Relaxed surfaces of K2Te21Nd18 (P-62m)

Miller indices refer to the conventional cell with roughly a = 7.8 Å, c = 26.8 Å. A slab's termination, or an adsorbate's site, needn't be the most stable one. Unless it was free, the lattice is the bulk crystal's, which may come from another functional.

A (0001) slab (2 K, 18 Nd and 21 Te atoms), relaxed in r2SCAN+rVV10:
41
Lattice="7.764 0 0 -3.882 6.7238 0 0 0 42.2494" pbc="T T F"
K 3.882 2.241 8.078
Te -1.256 2.241 10.106
Te 2.569 4.516 10.106
Te -1.313 6.691 10.106
Nd 5.171 0.008 11.854
Nd 1.303 2.242 11.854
Nd 5.172 4.474 11.854
Te 0 0 13.753
Te 3.882 2.241 13.762
Te 0 4.483 13.753
Nd -1.29 2.241 15.643
Nd 2.586 4.486 15.643
Nd -1.296 6.72 15.643
Te 5.175 0.001 17.412
Te 1.296 2.242 17.412
Te 5.175 4.481 17.412
Nd 0 0 19.165
Nd 3.882 2.241 19.168
Nd 0 4.483 19.166
Te 2.587 0 21.125
Te -1.294 2.241 21.125
Te 2.588 4.483 21.125
Nd 0 0 23.085
Nd 3.882 2.241 23.083
Nd 0 4.483 23.082
Te 1.293 2.243 24.837
Te -2.586 4.482 24.837
Te 1.293 6.722 24.837
Nd 2.586 0.003 26.607
Nd 6.468 2.238 26.607
Nd 2.592 4.483 26.607
Te 0 0 28.497
Te 3.882 2.241 28.496
Te 0 4.483 28.487
Nd 1.29 2.249 30.395
Nd -2.579 4.482 30.395
Nd 1.289 6.716 30.395
Te 2.569 0.033 32.144
Te 6.451 2.208 32.144
Te 2.626 4.483 32.144
K 0 4.483 34.172

A (11-22) slab (6 K, 54 Nd and 63 Te atoms), relaxed in r2SCAN+rVV10 with the first 64 atoms held:
123
Lattice="13.4476 0 0 0 27.7958 0 0 0 30.0396" pbc="T T F"
Te 0 14.352 12.149
Te 4.496 14.345 12.172
Te 8.951 14.345 12.172
Nd 0 23.75 12.204
Nd 4.483 23.751 12.205
Nd 8.965 23.751 12.205
Nd 0 7.436 12.846
K 2.241 11.729 12.75
K 11.206 11.729 12.75
Nd 4.48 7.435 12.851
Nd 8.968 7.435 12.851
Nd 2.239 3.438 13.035
Nd 6.724 3.439 13.031
Nd 11.209 3.438 13.035
Te 2.242 21.71 12.959
Te 6.724 21.711 12.958
Te 11.205 21.71 12.959
Nd 0 27.505 13.297
Nd 4.483 27.503 13.296
Nd 8.965 27.503 13.296
Nd 0 19.66 13.707
Nd 4.485 19.659 13.711
Nd 8.963 19.659 13.711
Te 2.241 17.485 14.425
Te 6.724 17.481 14.424
Te 11.206 17.485 14.425
Te 2.228 8.747 14.587
Te 11.22 8.747 14.587
Te 6.724 8.754 14.564
Te 0 4.893 14.805
Te 4.483 4.889 14.803
Te 8.965 4.889 14.803
Te 2.242 1.025 15.028
Te 6.724 1.025 15.026
Te 11.205 1.025 15.028
Nd 0 15.301 15.134
Nd 4.48 15.3 15.139
Nd 8.968 15.3 15.139
Te 0 24.904 15.235
Te 4.483 24.904 15.236
Te 8.965 24.904 15.236
Te 2.228 13.261 15.9
Te 6.724 13.268 15.877
Te 11.22 13.261 15.9
Nd 2.241 22.667 15.932
Nd 6.724 22.665 15.932
Nd 11.206 22.667 15.932
K 4.483 10.645 16.478
K 8.965 10.645 16.478
Nd 2.244 6.35 16.578
Nd 6.724 6.352 16.573
Nd 11.203 6.35 16.578
Te 0 20.627 16.685
Te 4.481 20.626 16.687
Te 8.966 20.626 16.687
Nd 0 2.354 16.759
Nd 4.485 2.353 16.763
Nd 8.963 2.353 16.763
Nd 2.241 26.419 17.024
Nd 6.724 26.42 17.024
Nd 11.206 26.419 17.024
Nd 2.239 18.574 17.438
Nd 6.724 18.576 17.434
Nd 11.209 18.574 17.438
Te 0 26.93 8.045
Te 4.481 26.93 8.047
Te 8.966 26.93 8.047
Nd 2.242 24.794 8.845
Nd 6.724 24.792 8.84
Nd 11.206 24.794 8.845
Te 0 22.599 9.066
Te 4.481 22.6 9.067
Te 8.967 22.6 9.067
Nd 2.234 0.573 9.818
Nd 6.724 0.572 9.809
Nd 11.213 0.573 9.818
Nd 2.24 20.683 10.169
Nd 6.724 20.689 10.166
Nd 11.208 20.683 10.169
Te 0 18.457 10.528
Te 4.487 18.461 10.525
Te 8.961 18.461 10.525
Te 0 9.548 10.856
Te 0 2.308 11.161
Te 4.483 2.295 11.163
Te 8.965 2.295 11.163
Nd 2.254 16.473 11.624
Nd 6.724 16.462 11.626
Nd 11.194 16.473 11.624
Te 2.24 25.933 11.692
Te 6.724 25.934 11.686
Te 11.208 25.933 11.692
Te 0 7.594 18.34
Te 4.509 7.621 18.344
Te 8.939 7.621 18.344
Te 0 16.484 18.316
Te 4.48 16.479 18.336
Te 8.967 16.479 18.336
Te 2.167 3.85 18.535
Te 11.281 3.85 18.535
Te 6.724 3.897 18.565
Nd 2.23 14.137 18.809
Nd 6.724 14.124 18.794
Nd 11.217 14.137 18.809
Te 0 27.527 18.902
Te 4.483 27.559 18.897
Te 8.964 27.559 18.897
Te 4.478 12.327 19.724
Te 8.97 12.327 19.724
Te 0 12.453 20.001
K 2.277 9.652 20.332
K 11.17 9.652 20.332
Nd 2.223 1.463 20.415
Nd 6.724 1.508 20.4
Nd 11.225 1.463 20.415
Nd 4.239 5.217 20.357
Nd 9.208 5.217 20.357
Nd 0 5.423 20.703
Te 4.484 2.64 22.145
Te 8.963 2.64 22.145
Te 2.356 6.644 22.143
Te 11.092 6.644 22.143
Te 0 2.586 22.178

A (21-30) slab (10 K, 90 Nd and 105 Te atoms), relaxed in r2SCAN+rVV10 with the first 146 atoms held:
205
Lattice="20.5415 0 0 0 26.6894 0 0 0 32.5081" pbc="T T F"
Te 0.978 0 12.016
Nd 14.673 1.954 12.016
Te 7.826 3.702 12.017
Nd 0.975 5.463 12.017
Te 14.673 7.35 12.016
Nd 7.828 9.249 12.018
Nd 7.828 17.44 12.018
Te 14.673 19.34 12.016
Nd 0.975 21.227 12.017
Te 7.826 22.987 12.017
Nd 14.673 24.735 12.016
Te 5.383 10.994 12.848
Te 5.383 15.695 12.848
Te 5.38 0 12.863
Nd 19.074 1.955 12.863
Te 12.227 3.702 12.862
Nd 5.38 5.463 12.86
Te 19.074 7.354 12.863
Nd 12.228 9.249 12.86
Nd 12.228 17.44 12.86
Te 19.074 19.335 12.863
Nd 5.38 21.227 12.86
Te 12.227 22.987 12.862
Nd 19.074 24.734 12.863
Te 9.782 0 13.711
Nd 2.934 1.954 13.71
Te 16.628 3.702 13.711
Nd 9.784 5.463 13.712
Te 2.934 7.35 13.71
Nd 16.626 9.249 13.711
Te 9.794 10.994 13.721
K 2.934 13.345 13.71
Te 9.794 15.695 13.721
Nd 16.626 17.44 13.711
Te 2.934 19.34 13.71
Nd 9.784 21.227 13.712
Te 16.628 22.987 13.711
Nd 2.934 24.735 13.71
Te 14.183 0 14.558
Nd 7.336 1.954 14.557
Te 0.49 3.702 14.558
Nd 14.181 5.463 14.558
Te 7.336 7.35 14.557
Nd 0.492 9.249 14.56
Te 14.168 10.994 14.563
K 7.336 13.345 14.557
Te 14.168 15.695 14.563
Nd 0.492 17.44 14.56
Te 7.336 19.34 14.557
Nd 14.181 21.227 14.558
Te 0.49 22.987 14.558
Nd 7.336 24.735 14.557
Te 18.585 0 15.404
Nd 11.738 1.955 15.405
Te 4.891 3.702 15.403
Nd 18.586 5.463 15.402
Te 11.738 7.354 15.405
Nd 4.891 9.249 15.401
Te 18.588 10.994 15.389
Te 18.588 15.695 15.389
Nd 4.891 17.44 15.401
Te 11.738 19.335 15.405
Nd 18.586 21.227 15.402
Te 4.891 22.987 15.403
Nd 11.738 24.734 15.405
Te 2.446 0 16.252
Nd 16.14 1.954 16.252
Te 9.291 3.702 16.252
Nd 2.448 5.463 16.254
Te 16.14 7.35 16.252
Nd 9.289 9.249 16.253
Te 2.457 10.994 16.262
K 16.14 13.345 16.252
Te 2.457 15.695 16.262
Nd 9.289 17.44 16.253
Te 16.14 19.34 16.252
Nd 2.448 21.227 16.254
Te 9.291 22.987 16.252
Nd 16.14 24.735 16.252
Te 6.847 0 17.099
Nd 0 1.954 17.099
Te 13.695 3.702 17.1
Nd 6.844 5.463 17.1
Te 0 7.35 17.099
Nd 13.697 9.249 17.101
Te 6.832 10.994 17.104
K 0 13.345 17.099
Te 6.832 15.695 17.104
Nd 13.697 17.44 17.101
Te 0 19.34 17.099
Nd 6.844 21.227 17.1
Te 13.695 22.987 17.1
Nd 0 24.735 17.099
Te 11.249 0 17.945
Nd 4.402 1.955 17.946
Te 18.096 3.702 17.945
Nd 11.249 5.463 17.943
Te 4.402 7.354 17.946
Nd 18.097 9.249 17.943
Te 11.252 10.994 17.93
Te 11.252 15.695 17.93
Nd 18.097 17.44 17.943
Te 4.402 19.335 17.946
Nd 11.249 21.227 17.943
Te 18.096 22.987 17.945
Nd 4.402 24.734 17.946
Te 15.651 0 18.793
Nd 8.804 1.954 18.793
Te 1.955 3.702 18.793
Nd 15.653 5.463 18.795
Te 8.804 7.35 18.793
Nd 1.953 9.249 18.794
Te 15.663 10.994 18.803
K 8.804 13.345 18.793
Te 15.663 15.695 18.803
Nd 1.953 17.44 18.794
Te 8.804 19.34 18.793
Nd 15.653 21.227 18.795
Te 1.955 22.987 18.793
Nd 8.804 24.735 18.793
Te 20.052 0 19.64
Nd 13.205 1.954 19.64
Te 6.359 3.702 19.641
Nd 20.05 5.463 19.641
Te 13.205 7.35 19.64
Nd 6.361 9.249 19.642
Te 20.037 10.994 19.645
K 13.205 13.345 19.64
Te 20.037 15.695 19.645
Nd 6.361 17.44 19.642
Te 13.205 19.34 19.64
Nd 20.05 21.227 19.641
Te 6.359 22.987 19.641
Nd 13.205 24.735 19.64
Nd 17.607 1.955 20.487
Te 10.76 3.702 20.486
Nd 3.913 5.463 20.485
Te 17.607 7.354 20.487
Nd 10.76 9.249 20.484
Te 3.916 10.994 20.472
Te 3.916 15.695 20.472
Nd 10.76 17.44 20.484
Te 17.607 19.335 20.487
Nd 3.913 21.227 20.485
Te 10.76 22.987 20.486
Nd 17.607 24.734 20.487
Te 19.831 0 8.04
Te 3.815 0 8.776
Nd 17.624 1.998 9.148
Nd 17.624 24.692 9.148
Te 15.082 3.794 9.355
Te 15.082 22.895 9.355
Te 8.268 0 9.573
Nd 1.363 1.875 9.665
Nd 1.363 24.815 9.665
Te 19.622 3.962 10.158
Te 19.622 22.728 10.158
Te 12.683 0 10.438
Nd 5.806 1.839 10.485
Nd 5.806 24.851 10.485
Nd 12.786 5.536 10.595
Nd 12.786 21.154 10.595
Te 3.455 3.865 10.963
Te 10.265 7.428 11.017
Te 10.265 19.261 11.017
Te 3.455 22.825 10.963
Nd 10.247 1.841 11.297
Nd 17.07 5.4 11.3
Nd 17.07 21.29 11.3
Nd 10.247 24.849 11.297
Te 17.086 0 11.395
Nd 8.376 5.578 21.173
Nd 8.376 21.111 21.173
Nd 15.188 9.365 21.306
Nd 15.188 17.324 21.306
Te 8.309 11.032 21.353
Te 8.309 15.657 21.353
Te 15.167 3.65 21.508
Te 1.44 7.229 21.486
K 1.485 13.345 21.489
Te 1.44 19.46 21.486
Te 15.167 23.04 21.508
Nd 12.631 5.478 21.912
Nd 12.631 21.211 21.912
Nd 19.582 9.344 22.146
Nd 19.582 17.346 22.146
Te 5.809 7.162 22.235
Te 12.709 10.841 22.225
Te 12.709 15.849 22.225
Te 5.809 19.528 22.235
K 5.867 13.345 22.851
Nd 3.462 9.33 22.991
Nd 3.462 17.359 22.991
Te 10.301 7.204 23.118
Te 10.301 19.485 23.118
Te 17.086 10.643 23.33
Te 17.086 16.047 23.33
Nd 7.767 9.04 23.535
K 14.769 13.345 23.511
Nd 7.767 17.65 23.535
Te 0.992 10.797 23.97
Te 0.992 15.893 23.97
K 19.156 13.345 24.459
Te 5.528 10.431 24.952
Te 5.528 16.259 24.952

A (11-22) slab (6 K, 54 Nd and 63 Te atoms), relaxed in r2SCAN+rVV10 with the first 64 atoms held:
123
Lattice="13.4476 0 0 0 27.7958 0 0 0 30.0396" pbc="T T F"
Te 0 14.352 12.149
Te 4.496 14.345 12.172
Te 8.951 14.345 12.172
Nd 0 23.75 12.204
Nd 4.483 23.751 12.205
Nd 8.965 23.751 12.205
Nd 0 7.436 12.846
K 2.241 11.729 12.75
K 11.206 11.729 12.75
Nd 4.48 7.435 12.851
Nd 8.968 7.435 12.851
Nd 2.239 3.438 13.035
Nd 6.724 3.439 13.031
Nd 11.209 3.438 13.035
Te 2.242 21.71 12.959
Te 6.724 21.711 12.958
Te 11.205 21.71 12.959
Nd 0 27.505 13.297
Nd 4.483 27.503 13.296
Nd 8.965 27.503 13.296
Nd 0 19.66 13.707
Nd 4.485 19.659 13.711
Nd 8.963 19.659 13.711
Te 2.241 17.485 14.425
Te 6.724 17.481 14.424
Te 11.206 17.485 14.425
Te 2.228 8.747 14.587
Te 11.22 8.747 14.587
Te 6.724 8.754 14.564
Te 0 4.893 14.805
Te 4.483 4.889 14.803
Te 8.965 4.889 14.803
Te 2.242 1.025 15.028
Te 6.724 1.025 15.026
Te 11.205 1.025 15.028
Nd 0 15.301 15.134
Nd 4.48 15.3 15.139
Nd 8.968 15.3 15.139
Te 0 24.904 15.235
Te 4.483 24.904 15.236
Te 8.965 24.904 15.236
Te 2.228 13.261 15.9
Te 6.724 13.268 15.877
Te 11.22 13.261 15.9
Nd 2.241 22.667 15.932
Nd 6.724 22.665 15.932
Nd 11.206 22.667 15.932
K 4.483 10.645 16.478
K 8.965 10.645 16.478
Nd 2.244 6.35 16.578
Nd 6.724 6.352 16.573
Nd 11.203 6.35 16.578
Te 0 20.627 16.685
Te 4.481 20.626 16.687
Te 8.966 20.626 16.687
Nd 0 2.354 16.759
Nd 4.485 2.353 16.763
Nd 8.963 2.353 16.763
Nd 2.241 26.419 17.024
Nd 6.724 26.42 17.024
Nd 11.206 26.419 17.024
Nd 2.239 18.574 17.438
Nd 6.724 18.576 17.434
Nd 11.209 18.574 17.438
Te 0 26.93 8.048
Te 4.483 26.928 8.05
Te 8.965 26.928 8.05
Nd 2.241 24.79 8.844
Nd 6.724 24.787 8.846
Nd 11.206 24.79 8.844
Te 0 22.597 9.065
Te 4.479 22.597 9.063
Te 8.968 22.597 9.063
Nd 2.241 0.569 9.813
Nd 6.724 0.57 9.814
Nd 11.206 0.569 9.813
Nd 2.239 20.682 10.171
Nd 6.724 20.693 10.166
Nd 11.209 20.682 10.171
Te 0 18.454 10.523
Te 4.491 18.462 10.517
Te 8.957 18.462 10.517
Te 0 2.296 11.16
Te 4.481 2.295 11.161
Te 8.966 2.295 11.161
Nd 2.264 16.491 11.625
Nd 6.724 16.467 11.626
Nd 11.184 16.491 11.625
Te 2.241 25.932 11.69
Te 6.724 25.932 11.689
Te 11.207 25.932 11.69
Te 0 7.622 18.293
Te 4.488 7.609 18.285
Te 8.96 7.609 18.285
Te 0 16.482 18.313
Te 4.477 16.48 18.329
Te 8.97 16.48 18.329
Te 2.244 3.862 18.545
Te 6.724 3.867 18.548
Te 11.204 3.862 18.545
Nd 2.225 14.125 18.818
Nd 6.724 14.124 18.799
Nd 11.223 14.125 18.818
Te 0 27.568 18.898
Te 4.483 27.567 18.898
Te 8.965 27.567 18.898
Te 4.48 12.335 19.719
Te 8.967 12.335 19.719
Te 0 12.43 19.978
K 2.344 9.624 20.427
K 11.104 9.624 20.427
Nd 2.243 1.517 20.454
Nd 6.724 1.518 20.455
Nd 11.204 1.517 20.454
Nd 0 5.442 20.664
Nd 4.5 5.449 20.682
Nd 8.947 5.449 20.682
Te 6.724 6.733 22.124
Te 0 2.596 22.182
Te 4.483 2.593 22.188
Te 8.964 2.593 22.188
Te 2.235 6.669 22.195
Te 11.213 6.669 22.195

A (21-32) slab (10 K, 90 Nd and 105 Te atoms), relaxed in r2SCAN+rVV10 with the first 139 atoms held:
205
Lattice="20.5415 0 0 -5.869 27.1691 0 0 0 32.6006" pbc="T T F"
Nd 1.959 8.768 12.009
Nd -0.489 4.891 12.128
Te 9.294 22.74 12.081
Te 0 18.994 12.229
Nd 17.607 1.286 12.306
Te 11.261 15.257 12.39
Nd -4.402 24.457 12.407
Te 13.205 6.749 12.484
Te 10.759 3.003 12.634
Nd 6.848 20.853 12.58
Nd -2.449 16.974 12.708
Nd 6.359 8.611 12.836
K 8.804 12.792 12.773
Te 2.445 26.377 12.773
Te 13.695 22.581 12.911
Nd 3.915 4.732 12.964
Nd 1.467 1.127 13.138
Te -0.486 10.328 13.15
Te 4.402 18.84 13.062
Te 15.636 15.1 13.218
Nd 0 24.298 13.239
Te 17.607 6.586 13.316
Nd 11.251 20.693 13.417
Te 15.163 2.845 13.466
Nd 1.959 16.815 13.541
Te 6.847 26.218 13.604
Nd 10.757 8.452 13.672
Te -2.447 22.423 13.745
Nd 8.312 4.574 13.796
Te 8.804 18.681 13.894
Nd 5.869 0.97 13.971
Te 3.925 10.165 14.008
Te -0.486 14.945 14.029
Te 1.467 6.428 14.148
Nd 4.402 24.14 14.072
Nd 15.648 20.535 14.248
Te 19.564 2.686 14.296
K 17.607 12.475 14.437
Nd 6.359 16.658 14.368
Te 11.249 26.06 14.437
Nd 15.164 8.293 14.505
Nd 12.717 4.416 14.624
Te 1.957 22.264 14.577
Te 13.205 18.518 14.726
Nd 10.271 0.81 14.803
Te 8.299 10.007 14.835
Te 3.925 14.782 14.887
Nd 8.804 23.982 14.904
Te 5.869 6.274 14.981
Te 3.422 2.528 15.13
Nd -0.489 20.377 15.077
Nd 10.757 16.498 15.204
Nd -0.978 8.136 15.332
K 1.467 12.317 15.269
Te -4.891 25.901 15.269
Te 6.358 22.106 15.408
Nd 17.12 4.256 15.461
Nd 14.673 0.652 15.635
Te 12.719 9.852 15.646
Te -2.934 18.364 15.559
Te 8.299 14.625 15.714
Nd 13.205 23.822 15.736
Te 10.271 6.111 15.812
Nd 3.915 20.218 15.914
Te 7.826 2.369 15.963
Nd 15.164 16.34 16.038
Te -0.489 25.743 16.101
Nd 3.42 7.976 16.168
Te 10.759 21.947 16.241
Nd 0.975 4.098 16.292
Te 1.467 18.206 16.391
Nd 19.074 0.494 16.467
Te 17.13 9.689 16.504
Te 12.719 14.47 16.526
Te 14.673 5.952 16.644
Nd -2.934 23.665 16.568
Nd 8.312 20.06 16.745
Te 12.227 2.211 16.793
K 10.271 12 16.934
Nd -0.978 16.182 16.864
Te 3.913 25.584 16.934
Nd 7.828 7.818 17.002
Nd 5.38 3.94 17.121
Te 15.163 21.789 17.074
Te 5.869 18.043 17.222
Nd 2.935 0.335 17.299
Te 0.963 9.532 17.331
Te 17.13 14.307 17.383
Nd 1.467 23.506 17.4
Te 19.074 5.798 17.477
Te 16.628 2.052 17.627
Nd 12.717 19.902 17.573
Nd 3.42 16.023 17.701
Nd 12.228 7.66 17.829
K 14.673 11.841 17.766
Te 8.314 25.426 17.766
Te -0.978 21.631 17.904
Nd 9.784 3.781 17.957
Nd 7.336 0.176 18.131
Te 5.383 9.377 18.143
Te 10.271 17.889 18.055
Te 0.963 14.149 18.211
Nd 5.869 23.347 18.232
Te 2.935 5.635 18.309
Nd -3.421 19.742 18.41
Te 0.49 1.894 18.459
Nd 7.828 15.864 18.534
Te 12.716 25.267 18.597
Nd 16.626 7.501 18.665
Te 3.422 21.472 18.738
Nd 14.181 3.623 18.789
Te 14.673 17.73 18.887
Nd 11.738 0.019 18.964
Te 9.794 9.214 19.001
Te 5.383 13.995 19.022
Te 7.336 5.477 19.141
Nd 10.271 23.189 19.065
Nd 0.975 19.584 19.241
Te 4.891 1.736 19.289
K 2.934 11.524 19.43
Nd 12.228 15.707 19.361
Te -3.423 25.109 19.43
Nd 0.492 7.342 19.498
Nd 18.586 3.465 19.617
Te 7.826 21.313 19.57
Te -1.467 17.568 19.719
Te 14.168 9.056 19.828
Nd 10.271 27.028 19.796
Te 9.794 13.831 19.88
Nd 14.673 23.031 19.897
Te 11.738 5.323 19.974
Te 9.291 1.577 20.123
Nd 5.38 19.426 20.07
Nd 16.626 15.547 20.197
Nd 4.891 7.185 20.325
K 7.336 11.366 20.262
Te 12.227 21.155 20.401
Nd 2.448 3.306 20.454
Te 2.934 17.413 20.552
Te 2.264 0.082 8.065
Te 12.229 23.265 8.595
Nd 14.745 25.085 8.763
Te 0.868 27.118 8.795
Te -3.813 22.961 9.438
Nd -1.571 25.132 9.403
Nd 0.032 1.837 9.488
Te 7.416 19.487 9.62
Nd 9.994 21.309 9.555
Te 5.322 26.98 9.551
Te 18.032 3.58 10.022
Nd 4.292 1.59 10.067
Nd 2.856 24.996 10.101
Nd 14.182 21.32 10.243
Te 0.503 22.91 10.248
Te 9.727 26.82 10.381
Nd 5.098 17.473 10.467
Te 11.89 19.174 10.462
Te 2.577 15.88 10.615
Te 6.869 10.476 10.665
Nd 8.74 1.458 10.777
Te 2.031 3.572 10.849
Nd 7.276 24.846 10.899
Nd -1.968 21.144 11.102
Te 4.879 22.812 11.09
Nd 9.372 17.473 11.229
Te 16.19 19.034 11.243
Te 14.134 26.632 11.33
Te 7.021 15.424 11.493
Nd 11.684 24.584 11.493
Nd 13.18 1.309 11.571
Te 6.392 3.331 11.65
Nd 15.735 5.051 11.572
K 4.547 12.989 11.779
Nd 2.404 21.042 11.902
Nd 13.685 17.215 12.078
Te -1.993 26.502 12.122
Nd 14.608 26.84 20.409
Te -1.903 9.065 20.559
Nd 9.675 19.276 20.641
Te 16.265 5.215 20.766
Te 14.163 13.944 20.898
Nd 0.513 15.268 20.986
Te 13.603 1.175 21.067
Nd 6.854 3.324 21.2
Nd 9.058 6.99 21.152
Te 2.455 8.793 21.473
Te 7.339 17.36 21.533
Nd 4.851 15.411 21.612
Te -0.056 4.922 21.685
Te 18.147 1.139 21.911
Te -1.999 13.864 21.93
Nd 11.328 3.185 22.042
Nd 13.975 6.745 22.028
K 16.048 11.187 22.038
Te 6.797 8.539 22.296
Nd 15.583 2.853 22.531
Te 4.356 4.707 22.546
Te 2.601 13.599 22.532
Nd 18.218 7.032 22.795
K 0.077 11.018 23.009
Te 8.846 4.591 23.2
Nd 1.905 6.521 23.337
Te 13.357 4.367 24.037
Te 15.705 8.202 23.977
Te -0.273 7.865 24.883

A (21-32) slab (10 K, 90 Nd and 105 Te atoms), relaxed in r2SCAN+rVV10 with the first 139 atoms held:
205
Lattice="20.5415 0 0 -5.869 27.1691 0 0 0 32.6006" pbc="T T F"
Nd 1.959 8.768 12.009
Nd -0.489 4.891 12.128
Te 9.294 22.74 12.081
Te 0 18.994 12.229
Nd 17.607 1.286 12.306
Te 11.261 15.257 12.39
Nd -4.402 24.457 12.407
Te 13.205 6.749 12.484
Te 10.759 3.003 12.634
Nd 6.848 20.853 12.58
Nd -2.449 16.974 12.708
Nd 6.359 8.611 12.836
K 8.804 12.792 12.773
Te 2.445 26.377 12.773
Te 13.695 22.581 12.911
Nd 3.915 4.732 12.964
Nd 1.467 1.127 13.138
Te -0.486 10.328 13.15
Te 4.402 18.84 13.062
Te 15.636 15.1 13.218
Nd 0 24.298 13.239
Te 17.607 6.586 13.316
Nd 11.251 20.693 13.417
Te 15.163 2.845 13.466
Nd 1.959 16.815 13.541
Te 6.847 26.218 13.604
Nd 10.757 8.452 13.672
Te -2.447 22.423 13.745
Nd 8.312 4.574 13.796
Te 8.804 18.681 13.894
Nd 5.869 0.97 13.971
Te 3.925 10.165 14.008
Te -0.486 14.945 14.029
Te 1.467 6.428 14.148
Nd 4.402 24.14 14.072
Nd 15.648 20.535 14.248
Te 19.564 2.686 14.296
K 17.607 12.475 14.437
Nd 6.359 16.658 14.368
Te 11.249 26.06 14.437
Nd 15.164 8.293 14.505
Nd 12.717 4.416 14.624
Te 1.957 22.264 14.577
Te 13.205 18.518 14.726
Nd 10.271 0.81 14.803
Te 8.299 10.007 14.835
Te 3.925 14.782 14.887
Nd 8.804 23.982 14.904
Te 5.869 6.274 14.981
Te 3.422 2.528 15.13
Nd -0.489 20.377 15.077
Nd 10.757 16.498 15.204
Nd -0.978 8.136 15.332
K 1.467 12.317 15.269
Te -4.891 25.901 15.269
Te 6.358 22.106 15.408
Nd 17.12 4.256 15.461
Nd 14.673 0.652 15.635
Te 12.719 9.852 15.646
Te -2.934 18.364 15.559
Te 8.299 14.625 15.714
Nd 13.205 23.822 15.736
Te 10.271 6.111 15.812
Nd 3.915 20.218 15.914
Te 7.826 2.369 15.963
Nd 15.164 16.34 16.038
Te -0.489 25.743 16.101
Nd 3.42 7.976 16.168
Te 10.759 21.947 16.241
Nd 0.975 4.098 16.292
Te 1.467 18.206 16.391
Nd 19.074 0.494 16.467
Te 17.13 9.689 16.504
Te 12.719 14.47 16.526
Te 14.673 5.952 16.644
Nd -2.934 23.665 16.568
Nd 8.312 20.06 16.745
Te 12.227 2.211 16.793
K 10.271 12 16.934
Nd -0.978 16.182 16.864
Te 3.913 25.584 16.934
Nd 7.828 7.818 17.002
Nd 5.38 3.94 17.121
Te 15.163 21.789 17.074
Te 5.869 18.043 17.222
Nd 2.935 0.335 17.299
Te 0.963 9.532 17.331
Te 17.13 14.307 17.383
Nd 1.467 23.506 17.4
Te 19.074 5.798 17.477
Te 16.628 2.052 17.627
Nd 12.717 19.902 17.573
Nd 3.42 16.023 17.701
Nd 12.228 7.66 17.829
K 14.673 11.841 17.766
Te 8.314 25.426 17.766
Te -0.978 21.631 17.904
Nd 9.784 3.781 17.957
Nd 7.336 0.176 18.131
Te 5.383 9.377 18.143
Te 10.271 17.889 18.055
Te 0.963 14.149 18.211
Nd 5.869 23.347 18.232
Te 2.935 5.635 18.309
Nd -3.421 19.742 18.41
Te 0.49 1.894 18.459
Nd 7.828 15.864 18.534
Te 12.716 25.267 18.597
Nd 16.626 7.501 18.665
Te 3.422 21.472 18.738
Nd 14.181 3.623 18.789
Te 14.673 17.73 18.887
Nd 11.738 0.019 18.964
Te 9.794 9.214 19.001
Te 5.383 13.995 19.022
Te 7.336 5.477 19.141
Nd 10.271 23.189 19.065
Nd 0.975 19.584 19.241
Te 4.891 1.736 19.289
K 2.934 11.524 19.43
Nd 12.228 15.707 19.361
Te -3.423 25.109 19.43
Nd 0.492 7.342 19.498
Nd 18.586 3.465 19.617
Te 7.826 21.313 19.57
Te -1.467 17.568 19.719
Te 14.168 9.056 19.828
Nd 10.271 27.028 19.796
Te 9.794 13.831 19.88
Nd 14.673 23.031 19.897
Te 11.738 5.323 19.974
Te 9.291 1.577 20.123
Nd 5.38 19.426 20.07
Nd 16.626 15.547 20.197
Nd 4.891 7.185 20.325
K 7.336 11.366 20.262
Te 12.227 21.155 20.401
Nd 2.448 3.306 20.454
Te 2.934 17.413 20.552
Te 2.26 0.078 8.065
Te 12.222 23.26 8.6
Nd 14.741 25.083 8.765
Te 0.863 27.116 8.798
Te -3.823 22.954 9.442
Nd -1.575 25.126 9.406
Nd 0.025 1.837 9.49
Te 5.321 26.98 9.55
Te 7.409 19.478 9.617
Nd 9.988 21.299 9.56
Te 18.027 3.583 10.021
Nd 4.282 1.587 10.067
Nd 2.856 24.996 10.102
Nd 14.167 21.308 10.247
Te 0.504 22.909 10.249
Te 9.726 26.82 10.382
Te 2.506 15.996 10.543
Nd 5.114 17.476 10.477
Te 11.868 19.157 10.469
Nd 8.738 1.458 10.778
Te 2.027 3.572 10.85
Nd 7.275 24.846 10.901
Nd -1.967 21.143 11.103
Te 4.879 22.811 11.09
Nd 9.343 17.452 11.235
Te 16.189 19.033 11.243
Te 14.135 26.631 11.332
Te 6.979 15.341 11.476
Nd 11.684 24.589 11.498
Nd 13.178 1.308 11.571
Nd 15.735 5.052 11.574
Te 6.387 3.324 11.65
K 4.117 13.234 11.85
Nd 2.403 21.038 11.902
Nd 13.684 17.217 12.078
Te -1.995 26.499 12.123
Nd 14.605 26.838 20.407
Te -1.911 9.052 20.559
Nd 9.673 19.275 20.641
Te 16.172 5.255 20.806
Te 14.159 13.965 20.905
Nd 0.504 15.26 20.99
Te 13.603 1.2 21.061
Nd 6.867 3.338 21.205
Nd 9.248 7.202 21.478
Te 2.429 8.784 21.467
Te 7.334 17.358 21.53
Nd 4.847 15.403 21.616
Te -0.049 4.919 21.679
Te 18.143 1.15 21.913
Te -2.006 13.848 21.914
Nd 11.303 3.199 22.069
K 15.928 11.177 22.133
Nd 13.668 7.031 22.308
Te 6.675 8.564 22.299
Nd 15.585 2.867 22.547
Te 4.351 4.69 22.54
Te 2.594 13.593 22.526
Nd 18.198 7.031 22.808
K 0.05 10.999 23.031
Te 8.809 4.517 23.233
Te 11.254 8.453 23.248
Nd 1.909 6.52 23.347
Te 13.368 4.305 24.054
Te 15.805 8.234 24.084
Te -0.262 7.836 24.895
